Relaxed structures from a DFT study of CH3 on N's site in free-standing monolayer h-BN

They can include metastable forms and reference structures, such as a clean host or a free molecule. Learned potentials proposed many of the starting structures, and made any amorphous part.

A slab (B81CH3N80), relaxed in HSE06:
165
Lattice="22.4557 0 0 -11.2278 19.4472 0 0 0 16" pbc="T T F"
H 0.41 1.677 6.263
B 1.317 2.201 6.845
N 2.503 1.442 7.14
N 1.253 3.607 7.141
B 3.75 2.163 7.234
N 3.748 3.604 7.222
B 2.5 4.327 7.235
B 4.983 0.003 7.35
N 4.992 1.443 7.319
B 6.24 2.163 7.329
N 6.241 3.603 7.312
B 4.994 4.324 7.282
B 7.488 4.323 7.339
N 2.499 5.762 7.32
N 4.993 5.764 7.312
N 7.488 5.764 7.345
B 3.746 6.483 7.33
B 6.241 6.484 7.339
B 2.477 0.016 7.396
B 7.482 0.001 7.368
B 9.979 0 7.396
B 12.474 -0.001 7.436
N 7.486 1.442 7.355
N 9.981 1.441 7.389
N 12.475 1.44 7.433
B 8.734 2.161 7.368
B 11.229 2.161 7.408
N 8.735 3.602 7.362
N 11.23 3.602 7.403
B 0.005 4.298 7.398
B 9.983 4.322 7.382
B 12.478 4.322 7.423
N 0.003 5.745 7.396
N 9.983 5.763 7.383
N 12.478 5.762 7.419
B -1.242 6.47 7.441
B 1.247 6.474 7.352
B 8.736 6.484 7.369
B 11.231 6.483 7.402
B 13.726 6.482 7.434
N -3.739 7.915 7.441
N -1.245 7.913 7.423
N 1.247 7.916 7.369
N 3.744 7.923 7.356
N 6.24 7.924 7.362
N 8.735 7.925 7.382
N 11.23 7.924 7.407
N 13.725 7.923 7.428
N 16.221 7.921 7.442
B -4.987 8.639 7.437
B -2.492 8.636 7.428
B 0 8.637 7.397
B 2.494 8.64 7.368
B 4.991 8.644 7.368
B 7.487 8.645 7.381
B 9.983 8.645 7.402
B 12.478 8.645 7.42
B 14.973 8.643 7.433
N -4.989 10.081 7.427
N -2.495 10.079 7.418
N -0.001 10.079 7.4
N 2.494 10.081 7.386
N 4.99 10.084 7.389
N 7.486 10.085 7.402
N 9.982 10.086 7.418
N 12.477 10.086 7.427
N 14.972 10.084 7.429
B -6.237 10.804 7.427
B -3.742 10.802 7.421
B -1.248 10.8 7.409
B 1.246 10.801 7.396
B 3.742 10.802 7.396
B 6.238 10.804 7.406
B 8.734 10.806 7.422
B 11.229 10.807 7.432
B 13.724 10.806 7.431
N -6.239 12.247 7.426
N -3.744 12.244 7.416
N -1.249 12.242 7.409
N 1.246 12.242 7.406
N 3.741 12.243 7.415
N 6.237 12.245 7.431
N 8.733 12.246 7.448
N 13.723 12.248 7.439
B -7.487 12.97 7.434
B -4.992 12.966 7.419
B -2.497 12.964 7.411
B -0.002 12.963 7.41
B 2.493 12.963 7.417
B 4.989 12.964 7.435
N -7.49 14.412 7.438
N -4.994 14.408 7.416
N -2.498 14.405 7.409
N -0.002 14.404 7.414
N 2.493 14.404 7.432
B -6.242 15.131 7.426
B -3.746 15.127 7.408
B -1.25 15.125 7.409
B 1.245 15.124 7.426
N -6.245 16.573 7.42
N -3.747 16.568 7.398
N -1.25 16.566 7.406
N 1.245 16.565 7.433
B -7.493 17.297 7.437
B -4.995 17.289 7.395
B -2.498 17.287 7.396
B -0.002 17.286 7.418
N -7.499 18.738 7.393
N -4.996 18.73 7.367
N -2.498 18.728 7.385
N -0.002 18.726 7.415
B 14.97 -0.001 7.498
N 14.97 1.439 7.494
B 13.723 2.16 7.458
B 16.217 2.159 7.531
N 13.725 3.601 7.45
N 16.221 3.6 7.514
B 14.974 4.32 7.472
B 17.471 4.318 7.534
N -2.488 5.747 7.479
N 14.974 5.761 7.456
N 17.47 5.758 7.487
B -3.736 6.473 7.468
B 16.222 6.48 7.461
N 11.228 12.248 7.453
B 7.485 12.965 7.456
B 9.981 12.968 7.469
B 12.475 12.97 7.458
N 4.989 14.405 7.461
N 7.484 14.405 7.492
N 9.98 14.408 7.51
N 12.474 14.411 7.483
B -8.738 15.136 7.464
B 3.741 15.124 7.457
B 6.236 15.125 7.497
B 8.731 15.125 7.528
B 11.227 15.132 7.531
N -8.742 16.58 7.474
N 3.741 16.565 7.478
N 6.236 16.566 7.539
B 2.493 17.285 7.458
B 4.988 17.285 7.521
N 2.494 18.726 7.463
N 4.989 18.725 7.54
B 17.464 -0.002 7.605
N 17.461 1.438 7.593
N 18.718 3.598 7.608
B -2.482 4.306 7.578
N 8.729 16.564 7.591
N 11.227 16.572 7.605
B -9.987 17.305 7.574
B 7.483 17.285 7.604
B 18.707 2.158 7.666
N -1.227 3.579 7.669
B 9.975 17.283 7.665
N 7.484 18.726 7.675
N -9.989 18.756 7.666
N 19.943 1.445 7.84
N 9.975 18.709 7.841
B 8.728 19.444 7.812
B 21.172 2.179 8.048
B 11.226 19.407 8.048
C -0.151 1.353 8.774
H 0.765 1.884 9.015
H -0.615 1.088 9.737

A slab (B81CH3N80, charge -1, net moment 1 μB), relaxed in r2SCAN+rVV10:
165
Lattice="22.4948 0 0 -11.2474 19.4811 0 0 0 16" pbc="T T F"
H 0.812 1.902 6.124
C -0.048 1.409 6.56
B -1.26 2.194 7.054
B -11.224 19.453 7.069
B 20.006 0.004 7.214
N 19.984 1.45 7.196
N 9.999 18.744 7.21
B 18.749 2.164 7.326
B 9.999 17.319 7.349
N 7.501 18.76 7.307
B 14.999 0 7.431
B 17.501 0.001 7.356
N 14.996 1.442 7.446
N 17.493 1.442 7.372
B 16.249 2.163 7.424
N -1.239 3.604 7.388
N 16.248 3.607 7.447
N 18.749 3.608 7.379
B -2.479 4.32 7.429
B 17.506 4.326 7.437
B 3.75 15.152 7.443
B 6.25 15.154 7.437
B 8.749 15.154 7.444
N 3.75 16.595 7.428
N 6.249 16.595 7.401
N 8.746 16.592 7.391
N 11.25 16.597 7.412
B 2.501 17.317 7.446
B 5.001 17.317 7.406
B 7.502 17.32 7.364
N -9.995 18.77 7.415
N 5 18.759 7.396
B 9.997 0 7.536
B 12.498 0 7.486
N 12.497 1.443 7.506
B 11.246 2.164 7.547
B 13.748 2.164 7.487
N 13.748 3.607 7.509
B 12.498 4.328 7.548
B 15.001 4.327 7.491
N -2.494 5.769 7.496
N 14.999 5.772 7.514
N 17.5 5.771 7.481
B -3.738 6.487 7.494
B -1.234 6.48 7.505
B 13.75 6.493 7.545
B 16.253 6.491 7.507
N -3.745 7.935 7.502
N -1.244 7.933 7.493
N 1.252 7.937 7.545
N 16.25 7.936 7.524
B -4.992 8.656 7.513
B -2.491 8.652 7.494
B 0.005 8.653 7.506
B 15.001 8.658 7.542
N -4.996 10.101 7.516
N -2.496 10.1 7.491
N 0.002 10.102 7.487
N 2.501 10.102 7.512
N 5 10.101 7.545
N 14.999 10.102 7.545
B -6.245 10.824 7.531
B -3.745 10.822 7.503
B -1.246 10.821 7.483
B 1.252 10.821 7.489
B 3.749 10.821 7.513
B 6.248 10.822 7.538
N -6.246 12.268 7.53
N -3.747 12.267 7.502
N -1.248 12.266 7.478
N 1.251 12.266 7.472
N 3.75 12.266 7.483
N 6.249 12.266 7.503
N 8.749 12.266 7.523
N 11.249 12.268 7.539
N 13.749 12.268 7.548
B -7.497 12.994 7.54
B -4.997 12.991 7.518
B -2.498 12.988 7.49
B 0.002 12.987 7.471
B 2.5 12.987 7.468
B 5 12.987 7.479
B 7.499 12.988 7.496
B 9.999 12.992 7.514
B 12.499 12.994 7.537
N -7.497 14.434 7.539
N -4.998 14.433 7.52
N -2.498 14.431 7.492
N 0.001 14.431 7.467
N 2.5 14.431 7.453
N 4.999 14.43 7.451
N 7.498 14.429 7.459
N 9.999 14.432 7.476
N 12.499 14.434 7.519
B -8.748 15.164 7.534
B -6.249 15.161 7.532
B -3.749 15.155 7.51
B -1.249 15.153 7.483
B 1.251 15.152 7.458
B 11.25 15.161 7.471
N -8.748 16.601 7.538
N -6.248 16.601 7.536
N -3.747 16.596 7.523
N -1.248 16.595 7.493
N 1.251 16.595 7.46
B -9.995 17.338 7.464
B -7.502 17.336 7.546
B -5.001 17.323 7.546
B -2.5 17.319 7.52
B 0 17.317 7.483
N -2.498 18.76 7.544
N 0.001 18.76 7.5
N 2.5 18.759 7.452
B 4.992 0.006 7.634
B 7.495 0.002 7.585
N 7.5 1.443 7.624
N 9.999 1.443 7.564
B 8.744 2.163 7.61
N 8.747 3.607 7.637
N 11.248 3.607 7.569
B 0.03 4.295 7.649
B 9.994 4.327 7.609
N 0.007 5.764 7.552
N 9.998 5.772 7.618
N 12.499 5.772 7.564
B 1.252 6.484 7.6
B 8.744 6.491 7.64
B 11.247 6.492 7.591
N 3.75 7.937 7.597
N 6.248 7.936 7.625
N 8.748 7.936 7.617
N 11.249 7.937 7.59
N 13.749 7.937 7.556
B 2.5 8.654 7.551
B 4.996 8.655 7.59
B 7.495 8.656 7.604
B 9.997 8.658 7.594
B 12.499 8.659 7.571
N 7.499 10.101 7.566
N 9.999 10.102 7.572
N 12.499 10.102 7.565
B 8.748 10.823 7.555
B 11.248 10.825 7.56
B 13.749 10.826 7.554
N -7.501 18.769 7.589
N -4.997 18.761 7.584
B 2.485 0.043 7.675
N 5.003 1.443 7.708
B 6.24 2.163 7.692
N 6.246 3.607 7.74
B 7.489 4.325 7.687
N 2.501 5.776 7.684
N 4.997 5.771 7.73
N 7.498 5.772 7.68
B 3.743 6.487 7.671
B 6.241 6.487 7.68
B 4.979 4.318 7.807
B 3.733 2.143 7.899
N 3.744 3.606 7.934
B 2.471 4.327 7.885
N 2.517 1.419 8.018
N 1.236 3.638 8.004
B 1.396 2.255 8.72
H 0.337 1.644 8.818
H 1.768 2.477 9.876

A slab (B81CH3N80, charge -1, net moment 1 μB), relaxed in r2SCAN+rVV10:
165
Lattice="22.4948 0 0 -11.2474 19.4811 0 0 0 16" pbc="T T F"
B -3.747 10.82 6.741
B -1.249 10.819 6.734
B 1.248 10.819 6.737
B 3.747 10.82 6.745
N -6.248 12.267 6.746
N -3.749 12.266 6.719
N -1.249 12.265 6.705
N 1.25 12.265 6.707
N 3.749 12.266 6.723
B -4.998 12.989 6.734
B -2.499 12.987 6.707
B 0 12.986 6.699
B 2.5 12.987 6.71
B 4.999 12.99 6.738
N -4.999 14.432 6.742
N -2.5 14.431 6.704
N 0 14.431 6.691
N 2.5 14.431 6.706
N 5.001 14.433 6.746
B -3.75 15.154 6.73
B -1.25 15.152 6.699
B 1.251 15.153 6.7
B 3.751 15.155 6.732
N -3.75 16.596 6.749
N -1.25 16.595 6.709
N 1.25 16.596 6.709
B -2.501 17.318 6.736
B 0.001 17.317 6.714
B 2.503 17.319 6.738
N 0 18.76 6.731
B 7.494 0 6.806
B 9.997 0 6.75
B 12.5 0 6.753
B 15.003 0.001 6.815
N 7.497 1.442 6.827
N 9.997 1.443 6.769
N 12.498 1.443 6.774
N 14.998 1.443 6.842
B 8.745 2.163 6.801
B 11.248 2.163 6.775
B 13.752 2.163 6.813
N 8.746 3.607 6.811
N 11.247 3.607 6.788
N 13.749 3.607 6.827
B 9.996 4.327 6.797
B 12.501 4.327 6.805
N 7.496 5.771 6.836
N 9.997 5.771 6.797
N 12.498 5.771 6.804
B 8.744 6.491 6.805
B 11.248 6.492 6.793
B 13.752 6.491 6.817
N -3.747 7.935 6.835
N 3.746 7.933 6.832
N 6.246 7.935 6.809
N 8.746 7.936 6.789
N 11.247 7.937 6.784
N 13.748 7.936 6.795
N 16.249 7.935 6.816
B -4.993 8.653 6.802
B -2.496 8.651 6.81
B -0.001 8.651 6.818
B 2.494 8.651 6.812
B 4.993 8.653 6.799
B 7.494 8.656 6.787
B 9.997 8.658 6.78
B 12.499 8.658 6.782
B 15.001 8.655 6.791
N -4.997 10.101 6.759
N -2.498 10.1 6.752
N 0 10.099 6.753
N 2.498 10.099 6.756
N 4.997 10.1 6.761
N 7.497 10.101 6.768
N 9.997 10.102 6.773
N 12.498 10.102 6.773
N 14.998 10.101 6.767
B -6.246 10.822 6.755
B 6.246 10.823 6.758
B 8.747 10.825 6.772
B 11.248 10.825 6.777
B 13.749 10.824 6.77
N 6.249 12.267 6.751
N 8.748 12.268 6.779
N 11.248 12.268 6.791
N 13.747 12.268 6.775
B -7.498 12.991 6.77
B 7.498 12.993 6.775
B 9.998 12.994 6.805
B 12.497 12.993 6.801
N -7.498 14.433 6.796
N 7.5 14.434 6.802
N 12.498 14.433 6.846
B -6.25 15.157 6.786
B 6.252 15.161 6.792
N -6.25 16.598 6.828
N 3.751 16.597 6.75
N 6.252 16.601 6.833
B -5.002 17.32 6.806
B 5.004 17.323 6.81
N -5 18.76 6.843
N -2.501 18.76 6.756
N 2.501 18.76 6.759
N 5.001 18.761 6.85
B 4.994 0.002 6.946
B 6.241 2.162 6.899
B 16.255 2.163 6.93
N 6.245 3.606 6.909
N 16.248 3.607 6.949
B 7.491 4.326 6.85
B 15.006 4.325 6.876
N 4.995 5.769 6.916
N 14.998 5.771 6.857
N 17.498 5.771 6.944
B -3.74 6.486 6.925
B 3.738 6.485 6.912
B 6.241 6.489 6.851
B 16.255 6.488 6.871
N -1.248 7.934 6.851
N 1.248 7.932 6.854
N 9.998 14.434 6.853
B -8.748 15.159 6.855
B 8.749 15.163 6.864
B 11.248 15.162 6.899
N -8.747 16.596 6.932
N 8.749 16.598 6.948
B -7.501 17.325 6.925
B 7.504 17.333 6.935
B 17.505 0.005 6.964
N 5 1.442 6.971
N 17.493 1.443 7.007
B 4.987 4.323 6.983
B 17.511 4.321 7.033
N -2.499 5.774 7.005
N 2.496 5.768 6.998
B -1.246 6.482 6.973
B 1.239 6.482 6.972
N 11.249 16.595 7.008
N -7.499 18.762 7.018
N 7.503 18.765 7.029
B 3.743 2.157 7.146
N 3.75 3.607 7.126
N -0.001 5.769 7.064
B -9.996 17.322 7.051
B 9.997 17.328 7.073
B 2.502 0.012 7.226
B 18.753 2.152 7.226
N 18.742 3.611 7.202
B -2.481 4.327 7.22
B 2.483 4.324 7.176
N -9.991 18.746 7.24
B 19.994 0.031 7.272
B -0.018 4.319 7.331
N 9.998 18.746 7.284
N 2.526 1.44 7.363
N 1.259 3.626 7.429
N 19.954 1.434 7.463
N -1.259 3.643 7.454
B 11.254 19.441 7.502
B 1.341 2.21 7.893
B 21.093 2.263 8.142
C -0.028 1.357 8.178
H -0.064 0.98 9.213
H 1.5 2.279 9.189
H 20.739 2.489 9.309

A slab (B81CH3N80, charge -1, net moment 1 μB), relaxed in HSE06:
165
Lattice="22.4557 0 0 -11.2278 19.4472 0 0 0 16" pbc="T T F"
H 0.793 1.903 6.119
C -0.059 1.41 6.568
B -1.265 2.193 7.079
B -11.21 19.418 7.071
B 19.968 0.005 7.24
N 19.946 1.448 7.224
N 9.978 18.712 7.219
N 7.486 18.728 7.343
B 17.469 0.001 7.398
N 17.46 1.44 7.41
B 18.714 2.16 7.359
N -1.238 3.598 7.415
N 18.715 3.602 7.41
B 11.229 15.134 7.444
N 6.237 16.566 7.446
N 8.729 16.563 7.406
N 11.229 16.567 7.395
B -9.979 17.307 7.439
B 7.487 17.29 7.397
B 9.98 17.288 7.351
N -9.979 18.736 7.399
N 4.99 18.726 7.444
B 9.978 0 7.533
B 12.475 0 7.508
B 14.972 0 7.472
N 12.474 1.44 7.514
N 14.968 1.44 7.476
B 11.226 2.16 7.538
B 13.723 2.16 7.5
B 16.219 2.16 7.454
N 11.227 3.601 7.547
N 13.723 3.601 7.507
N 16.218 3.601 7.467
B -2.477 4.313 7.459
B 12.475 4.321 7.529
B 14.974 4.32 7.494
B 17.474 4.319 7.459
N -2.491 5.759 7.528
N 12.475 5.762 7.532
N 14.972 5.762 7.504
N 17.468 5.762 7.495
B -3.732 6.476 7.516
B -1.233 6.469 7.545
B 13.724 6.481 7.517
B 16.223 6.48 7.504
N -3.739 7.922 7.521
N -1.243 7.92 7.538
N 11.228 7.923 7.543
N 13.724 7.923 7.517
N 16.22 7.923 7.511
B -4.985 8.641 7.513
B -2.488 8.638 7.526
B 12.476 8.644 7.524
B 14.973 8.643 7.511
N -4.988 10.084 7.509
N -2.493 10.083 7.521
N 0.001 10.084 7.544
N 9.98 10.084 7.533
N 12.476 10.085 7.513
N 14.972 10.085 7.506
B -6.235 10.806 7.503
B -3.739 10.803 7.512
B -1.245 10.802 7.528
B 8.731 10.804 7.534
B 11.228 10.806 7.513
B 13.724 10.807 7.504
N -6.237 12.246 7.497
N -3.741 12.245 7.505
N -1.247 12.245 7.519
N 1.248 12.245 7.535
N 3.742 12.245 7.541
N 6.237 12.244 7.53
N 8.732 12.245 7.509
N 11.228 12.246 7.494
N 13.724 12.246 7.496
B -7.485 12.971 7.494
B -4.989 12.968 7.498
B -2.494 12.965 7.509
B 0.001 12.964 7.522
B 2.495 12.964 7.531
B 4.99 12.965 7.526
B 7.484 12.965 7.507
B 9.98 12.968 7.488
B 12.476 12.971 7.488
N -7.485 14.409 7.492
N -4.99 14.408 7.495
N -2.494 14.406 7.504
N 0 14.406 7.514
N 2.495 14.406 7.516
N 4.99 14.406 7.503
N 7.484 14.404 7.479
N 9.98 14.406 7.458
N 12.476 14.408 7.475
B -8.733 15.137 7.49
B -6.239 15.135 7.494
B -3.743 15.129 7.5
B -1.248 15.126 7.508
B 1.248 15.126 7.512
B 3.743 15.126 7.502
B 6.238 15.127 7.477
B 8.732 15.128 7.45
N -8.733 16.571 7.499
N -6.238 16.572 7.499
N -3.742 16.567 7.507
N -1.247 16.566 7.509
N 1.248 16.566 7.506
N 3.742 16.566 7.486
B -7.49 17.306 7.511
B -4.993 17.292 7.519
B -2.497 17.288 7.516
B -0.001 17.287 7.51
B 2.495 17.287 7.495
B 4.991 17.287 7.458
N -2.494 18.727 7.533
N 0 18.727 7.515
N 2.495 18.727 7.492
B 4.982 0.006 7.609
B 7.481 0.001 7.564
N 7.486 1.44 7.601
N 9.98 1.44 7.55
B 8.728 2.16 7.588
N 8.73 3.601 7.61
B 9.975 4.32 7.579
N 0.006 5.754 7.593
N 9.979 5.762 7.581
B 1.248 6.473 7.644
B 8.727 6.479 7.609
B 11.226 6.481 7.552
N 1.248 7.924 7.599
N 3.743 7.924 7.635
N 6.236 7.921 7.628
N 8.732 7.922 7.586
B 0.004 8.638 7.56
B 2.494 8.639 7.603
B 4.987 8.64 7.616
B 7.481 8.64 7.592
B 9.978 8.642 7.554
N 2.495 10.085 7.572
N 4.99 10.084 7.579
N 7.484 10.083 7.561
B 1.248 10.802 7.551
B 3.742 10.802 7.565
B 6.236 10.803 7.557
N -7.489 18.736 7.562
N -4.989 18.728 7.557
B 2.481 0.042 7.659
N 4.994 1.439 7.691
B 6.229 2.158 7.673
N 6.235 3.6 7.725
B 0.03 4.287 7.679
B 7.475 4.317 7.665
N 2.496 5.766 7.717
N 4.988 5.76 7.738
N 7.484 5.761 7.659
B 3.736 6.476 7.698
B 6.229 6.476 7.676
B 4.971 4.31 7.806
B 3.728 2.137 7.89
N 3.739 3.598 7.936
B 2.468 4.318 7.903
N 2.515 1.413 8.012
N 1.236 3.629 8.022
B 1.399 2.242 8.721
H 0.34 1.631 8.814
H 1.769 2.45 9.881

A slab (B81CH3N80, charge -1, net moment 1 μB), relaxed in HSE06:
165
Lattice="22.4557 0 0 -11.2278 19.4472 0 0 0 16" pbc="T T F"
B -1.246 10.8 6.74
B 1.247 10.801 6.737
B 3.74 10.802 6.743
N -3.742 12.245 6.729
N -1.247 12.245 6.711
N 1.248 12.244 6.707
N 3.743 12.245 6.719
N 6.238 12.247 6.746
B -4.989 12.967 6.742
B -2.494 12.965 6.715
B 0.001 12.964 6.702
B 2.496 12.965 6.708
B 4.991 12.969 6.731
N -4.99 14.408 6.746
N -2.495 14.406 6.711
N 0.001 14.406 6.696
N 2.496 14.407 6.704
N 4.992 14.409 6.736
B -3.743 15.128 6.736
B -1.247 15.127 6.706
B 1.249 15.127 6.703
B 3.745 15.13 6.727
N -1.247 16.567 6.718
N 1.249 16.567 6.715
N 3.745 16.569 6.747
B -2.496 17.288 6.746
B 0.001 17.288 6.725
B 2.499 17.289 6.741
N 0.001 18.728 6.747
B 7.482 0.001 6.817
B 9.98 0.001 6.768
B 12.478 0.001 6.769
B 14.977 0.003 6.823
N 7.485 1.441 6.84
N 9.98 1.441 6.792
N 12.476 1.441 6.797
B 8.73 2.16 6.822
B 11.229 2.161 6.802
B 13.728 2.16 6.836
N 8.731 3.601 6.835
N 11.228 3.602 6.82
B 9.979 4.321 6.826
B 12.479 4.32 6.837
N 9.98 5.763 6.827
N 12.476 5.763 6.838
B 8.73 6.481 6.829
B 11.229 6.482 6.825
B 13.728 6.481 6.849
N -3.741 7.922 6.849
N 3.74 7.919 6.833
N 6.235 7.922 6.818
N 8.732 7.923 6.809
N 11.228 7.924 6.812
N 13.724 7.924 6.825
N 16.22 7.923 6.841
B -4.985 8.639 6.82
B -2.491 8.636 6.819
B -0.001 8.636 6.82
B 2.489 8.636 6.811
B 4.984 8.639 6.802
B 7.482 8.642 6.799
B 9.98 8.644 6.802
B 12.478 8.644 6.809
B 14.975 8.641 6.817
N -4.988 10.084 6.775
N -2.494 10.083 6.761
N 0 10.082 6.755
N 2.494 10.081 6.754
N 4.989 10.083 6.762
N 7.484 10.085 6.774
N 9.98 10.086 6.787
N 12.476 10.085 6.793
N 14.972 10.085 6.788
B -6.235 10.804 6.772
B -3.74 10.802 6.753
B 6.236 10.805 6.759
B 8.732 10.807 6.778
B 11.228 10.807 6.789
B 13.725 10.806 6.786
N -6.237 12.246 6.757
N 8.733 12.248 6.777
N 11.228 12.248 6.793
N 13.724 12.247 6.782
B -7.484 12.969 6.776
B 7.486 12.972 6.768
B 9.981 12.972 6.8
B 12.476 12.971 6.802
N -7.484 14.408 6.794
N 7.487 14.411 6.789
N 9.982 14.41 6.839
N 12.476 14.409 6.838
B -8.732 15.133 6.847
B -6.238 15.131 6.786
B 6.241 15.136 6.779
B 8.735 15.138 6.849
N -6.238 16.57 6.826
N -3.743 16.568 6.755
N 6.242 16.573 6.82
B -4.992 17.29 6.808
B 4.996 17.294 6.803
N -4.991 18.728 6.846
N -2.495 18.728 6.769
N 2.497 18.728 6.769
N 4.993 18.729 6.848
B 4.986 0.003 6.944
N 14.971 1.441 6.857
B 6.232 2.16 6.908
B 16.226 2.16 6.943
N 6.236 3.601 6.919
N 13.724 3.602 6.856
B 7.479 4.319 6.868
B 14.979 4.319 6.903
N 4.987 5.76 6.921
N 7.483 5.762 6.854
N 14.972 5.763 6.887
B -3.734 6.475 6.939
B 3.732 6.474 6.914
B 6.23 6.478 6.863
B 16.227 6.477 6.896
N -1.246 7.92 6.856
N 1.245 7.918 6.852
B 11.229 15.136 6.884
N -8.731 16.568 6.919
N 8.735 16.571 6.928
B -7.487 17.295 6.916
B 7.491 17.305 6.919
B 17.474 0.007 6.96
N 4.992 1.44 6.973
N 17.461 1.441 7.012
N 16.219 3.602 6.968
B 4.979 4.316 6.986
B 17.481 4.314 7.05
N -2.495 5.765 7.013
N 2.492 5.758 6.996
N 17.468 5.762 6.963
B -1.244 6.471 6.975
B 1.237 6.47 6.969
N 11.23 16.568 6.989
B -9.978 17.293 7.034
N -7.485 18.73 7.009
N 7.49 18.734 7.016
B 3.739 2.154 7.142
N 3.744 3.601 7.122
N -0.001 5.757 7.059
B 9.98 17.299 7.054
B 2.499 0.012 7.213
B 18.719 2.149 7.231
N 18.709 3.605 7.212
B -2.476 4.32 7.227
B 2.478 4.316 7.172
N -9.973 18.714 7.225
B 19.959 0.033 7.26
B -0.019 4.31 7.324
N 9.982 18.715 7.268
N 2.522 1.437 7.352
N 1.258 3.619 7.421
N 19.919 1.431 7.459
N -1.257 3.637 7.455
B 11.236 19.404 7.486
B 1.338 2.203 7.859
B 21.055 2.258 8.137
C -0.032 1.355 8.166
H -0.077 0.964 9.197
H 1.412 2.208 9.167
H 20.702 2.474 9.304

A slab (B81CH3N80, charge -2), relaxed in r2SCAN+rVV10:
165
Lattice="22.4948 0 0 -11.2474 19.4811 0 0 0 16" pbc="T T F"
N -1.249 12.263 6.638
N 1.25 12.263 6.641
B -2.499 12.985 6.647
B 0 12.983 6.627
N -2.5 14.43 6.638
N 0 14.429 6.615
N 2.5 14.43 6.642
B -1.25 15.152 6.63
B 1.251 15.152 6.632
N -1.25 16.595 6.648
N 1.25 16.594 6.649
B 9.996 0 6.738
B 12.499 0 6.738
N -2.497 10.096 6.717
N 0 10.095 6.705
N 2.498 10.096 6.723
B -3.745 10.817 6.713
B -1.248 10.813 6.683
B 1.248 10.813 6.686
B 3.745 10.817 6.721
N -6.248 12.268 6.737
N -3.748 12.265 6.675
N 3.749 12.265 6.683
N 6.248 12.268 6.746
B -4.998 12.99 6.703
B 2.499 12.985 6.652
B 4.999 12.99 6.711
N -4.999 14.433 6.706
N 5 14.433 6.712
B -3.751 15.155 6.68
B 3.751 15.155 6.685
N -3.749 16.596 6.705
N 3.75 16.596 6.709
B -2.502 17.318 6.693
B 0 17.317 6.663
B 2.503 17.318 6.695
N -2.499 18.759 6.735
N 0 18.759 6.701
N 2.5 18.759 6.735
B 7.492 0.001 6.812
B 15.003 0.001 6.812
N 9.998 1.442 6.784
N 12.497 1.442 6.783
B 8.743 2.162 6.84
B 11.248 2.163 6.799
B 13.752 2.162 6.838
N 11.248 3.607 6.833
N -3.745 7.931 6.846
N -1.247 7.927 6.837
N 1.248 7.927 6.84
N 11.248 7.938 6.845
N 13.749 7.938 6.846
B -4.989 8.65 6.816
B -2.491 8.643 6.798
B 0 8.641 6.791
B 2.492 8.643 6.804
B 4.99 8.65 6.825
B 7.492 8.656 6.837
B 9.996 8.66 6.838
B 12.5 8.66 6.835
B 15.004 8.656 6.829
N -4.996 10.099 6.754
N 4.997 10.1 6.763
N 7.497 10.103 6.8
N 9.997 10.105 6.821
N 12.498 10.105 6.817
N 14.999 10.103 6.791
B -6.244 10.823 6.759
B 6.245 10.823 6.768
B 8.746 10.828 6.807
B 11.248 10.83 6.82
B 13.749 10.828 6.801
N 8.748 12.271 6.804
N 11.248 12.272 6.828
N 13.748 12.271 6.799
B -7.498 12.997 6.777
B 7.498 12.997 6.783
B 9.998 13.001 6.837
B 12.497 13.002 6.834
N -7.499 14.437 6.799
N 7.499 14.437 6.805
B -6.251 15.164 6.772
B 6.252 15.164 6.777
N -6.25 16.601 6.816
N 6.25 16.601 6.82
B -5.004 17.324 6.786
B 5.004 17.324 6.789
N -4.998 18.76 6.843
N 4.998 18.76 6.844
N 7.501 1.442 6.863
N 14.995 1.442 6.861
N 8.748 3.606 6.874
N 13.748 3.606 6.871
B 7.488 4.323 6.935
B 9.994 4.326 6.857
B 12.501 4.326 6.855
B 15.008 4.323 6.93
N 7.497 5.772 6.921
N 9.997 5.772 6.866
N 12.498 5.772 6.863
N 14.998 5.771 6.914
B 6.236 6.485 6.929
B 8.742 6.491 6.879
B 11.248 6.492 6.857
B 13.754 6.491 6.874
B 16.26 6.485 6.922
N 3.746 7.932 6.854
N 6.246 7.935 6.861
N 8.747 7.938 6.852
N 16.25 7.935 6.852
N 9.998 14.439 6.882
N 12.497 14.439 6.88
B -8.75 15.172 6.88
B 8.75 15.172 6.883
B 11.248 15.176 6.936
B -7.504 17.338 6.939
B 7.504 17.338 6.941
B 4.99 0.006 6.98
B 17.506 0.006 6.979
N 5.009 1.441 7.048
N 17.487 1.441 7.046
B 6.239 2.161 6.973
B 16.256 2.16 6.97
N 6.25 3.606 7.01
N 16.246 3.606 7.005
N -2.497 5.767 7.044
N 2.498 5.767 7.049
N 4.997 5.77 7.007
N 17.498 5.77 6.999
B -3.732 6.477 6.962
B -1.239 6.467 6.983
B 1.24 6.467 6.986
B 3.733 6.477 6.969
N -8.748 16.603 6.964
N 8.748 16.603 6.966
N -7.498 18.765 7.041
N 7.498 18.765 7.041
B 4.979 4.316 7.105
B 17.517 4.316 7.1
N 0 5.758 7.072
N 11.248 16.602 7.051
B -9.999 17.347 7.108
B 9.999 17.347 7.108
B 2.499 0.035 7.306
B 19.996 0.035 7.306
B 3.74 2.147 7.294
B 18.755 2.147 7.291
N 3.758 3.608 7.283
N 18.737 3.608 7.279
B -2.466 4.312 7.295
B 2.467 4.312 7.298
N -9.996 18.755 7.319
N 9.996 18.755 7.319
B 0 4.291 7.387
N 2.551 1.428 7.521
N 19.944 1.428 7.519
N -1.26 3.635 7.541
N 1.26 3.635 7.542
B 0 0.007 7.588
B 1.382 2.224 8.234
B 21.113 2.224 8.232
C 0 1.377 8.279
H -0.001 0.948 9.306
H 1.809 2.459 9.385
H 20.685 2.46 9.384
